Relaxed structures from a DFT study of a free-standing (101) film of 8 cation layers cut from polar orthorhombic (Pca21) Hf0.5Zr0.5O2; polar axis c, Hf and Zr in alternate planes, with 3 × (O replaced by NH) on each face per 37 Å² cell

They can include metastable forms, forms that only their symmetry keeps from distorting, and reference structures, such as a clean host or a free molecule. Many lattices were held, and may come from another functional. Learned potentials proposed many of the starting structures, and made any amorphous part.

A film (6 H, 8 Hf, 6 N, 26 O and 8 Zr atoms), relaxed in r2SCAN+rVV10:
54
Lattice="5.0387 0 0 0 7.3042 0 0 0 31.1" pbc="T T F"
H 1.357 2.123 7.005
H 2.817 2.259 7.773
N 1.822 2.039 7.909
H 3.231 5.363 7.905
N 2.366 5.56 8.402
Hf 1.485 0.098 8.945
O 4.345 2.948 8.857
Zr 0.975 3.991 9.129
O 0.049 5.921 9.261
O 0.451 1.07 10.415
N 2.775 0.237 10.465
O 2.396 3.801 10.59
Hf 3.592 5.62 10.635
Zr 3.877 2.15 10.78
O 4.968 4.027 11.1
Zr 1.34 0.287 12.249
O 4.683 6.478 12.225
O 2.585 2.082 12.437
O 2.322 5.593 12.403
Hf 1.351 3.731 12.602
O 0.055 2.024 12.81
O 2.307 0.233 14.11
O 0.266 4.559 14.101
Zr 3.685 5.774 14.129
O 2.663 3.735 14.315
Hf 3.657 1.836 14.385
O 4.775 0.115 14.83
O 4.784 2.606 15.907
O 2.68 5.746 15.938
Zr 1.313 3.88 16.02
O 2.385 1.793 16.123
Hf 1.317 0.001 16.187
O 0.253 5.533 16.699
O 2.493 3.823 17.635
O 0.236 0.701 17.774
Zr 3.69 2 17.852
Hf 3.719 5.429 18.013
O 2.653 7.262 17.997
O 4.817 3.633 18.475
O 2.513 2.003 19.6
Zr 1.299 0.09 19.652
O 2.203 5.314 19.66
O 4.688 6.087 19.759
Hf 1.121 3.498 20.077
O 0.072 1.594 20.32
Zr 3.329 5.323 21.361
O 4.76 3.873 21.456
N 2.444 0.057 21.607
Hf 3.581 2.078 21.628
N 2.283 3.689 21.8
H 1.766 0.209 22.366
N 4.373 1.55 23.456
H 5.018 2.16 23.947
H 4.073 0.827 24.095

A film (6 H, 8 Hf, 6 N, 26 O and 8 Zr atoms), relaxed in r2SCAN+rVV10:
54
Lattice="5.0387 0 0 0 7.3042 0 0 0 29.8" pbc="T T F"
H 0.892 2.114 6.992
N 0.529 2.03 7.943
H 4.551 2.008 7.852
H 3.551 5.927 7.865
N 2.752 5.921 8.494
Hf 1.53 0.324 9.093
O 2.766 2.081 9.075
Zr 1.611 4.037 9.134
O 0.375 5.787 9.084
O 0.115 0.647 10.494
Hf 3.961 5.847 10.469
O 0.199 3.676 10.664
N 2.71 4.223 10.778
O 2.608 0.098 10.868
Zr 3.722 2.215 10.894
O 4.901 5.927 12.286
O 2.302 2.196 12.352
Hf 1.276 3.987 12.508
Zr 1.218 0.29 12.589
O 4.877 1.962 12.724
O 2.251 5.724 12.955
O 2.506 0.522 14.225
O 5.026 4.102 14.168
Zr 3.781 5.738 14.301
Hf 3.772 2.114 14.436
O 0.017 0.087 14.499
O 2.509 3.713 14.463
O 0.029 2.258 16.015
O 2.564 5.908 15.989
Hf 1.314 0.227 16.128
Zr 1.299 3.902 16.169
O 2.555 1.85 16.338
O 0.058 5.545 16.343
O 2.759 3.967 17.597
O 0.019 0.369 17.751
Hf 3.781 5.667 17.908
Zr 3.852 2.108 17.965
O 2.546 0.015 18.118
O 0.148 3.72 18.232
Zr 1.2 0.095 19.642
O 2.509 2.206 19.617
O 4.775 5.925 19.744
O 2.295 5.38 19.821
O 4.995 1.77 19.97
Hf 1.148 3.708 20.105
O 2.234 0.239 21.333
Hf 3.553 1.833 21.437
Zr 3.578 5.677 21.46
N 4.872 3.991 21.629
N 2.424 3.533 22.042
N 4.461 0.092 22.345
H 4.932 3.768 22.62
H 0.368 0.067 22.726
H 1.761 3.541 22.808

A film (6 H, 8 Hf, 6 N, 26 O and 8 Zr atoms), relaxed in r2SCAN+rVV10:
54
Lattice="5.0387 0 0 0 7.3042 0 0 0 30.6" pbc="T T F"
H 0.913 5.597 7.025
H 3.543 1.973 7.939
H 4.575 5.621 7.898
N 0.555 5.608 7.982
N 2.699 1.947 8.509
Hf 1.584 0.156 9.137
O 0.344 2.03 9.144
Zr 1.537 3.773 9.133
O 2.796 5.643 9.087
O 0.108 7.153 10.489
Zr 3.936 1.916 10.564
O 0.243 4.196 10.716
O 2.734 3.627 10.767
N 2.63 0.331 10.885
Hf 3.738 5.681 10.92
O 0.002 1.925 12.3
Zr 1.283 0.23 12.519
O 2.41 5.514 12.451
Hf 1.239 3.81 12.625
O 4.945 5.884 12.749
O 2.411 2.167 12.887
O 2.449 0.045 14.235
O 4.966 3.713 14.192
Hf 3.732 2.086 14.412
Zr 3.718 5.725 14.414
O 4.973 0.46 14.556
O 2.451 4.084 14.56
Hf 1.239 0.319 16.118
O 2.536 1.897 16.057
O 4.991 5.581 16.052
Zr 1.274 3.965 16.275
O 0.05 2.293 16.408
O 2.486 6.007 16.374
O 2.814 3.894 17.61
O 0.125 0.12 17.853
Hf 3.782 5.784 17.968
Zr 3.826 2.173 18.057
O 2.703 0.424 18.23
O 0.179 4.218 18.266
Zr 1.28 0.407 19.682
O 2.453 5.579 19.653
O 2.361 2.424 19.778
N 4.904 2.002 19.942
Hf 1.01 3.973 20.144
O 4.967 6.067 20.128
Hf 3.589 2.229 21.441
O 2.304 0.326 21.459
Zr 3.505 5.808 21.458
O 2.363 4.084 21.75
N 4.786 3.977 21.938
H 0.561 3.998 22.547
N 4.501 0.44 22.633
H 0.475 0.44 22.765
H 4.104 0.445 23.575
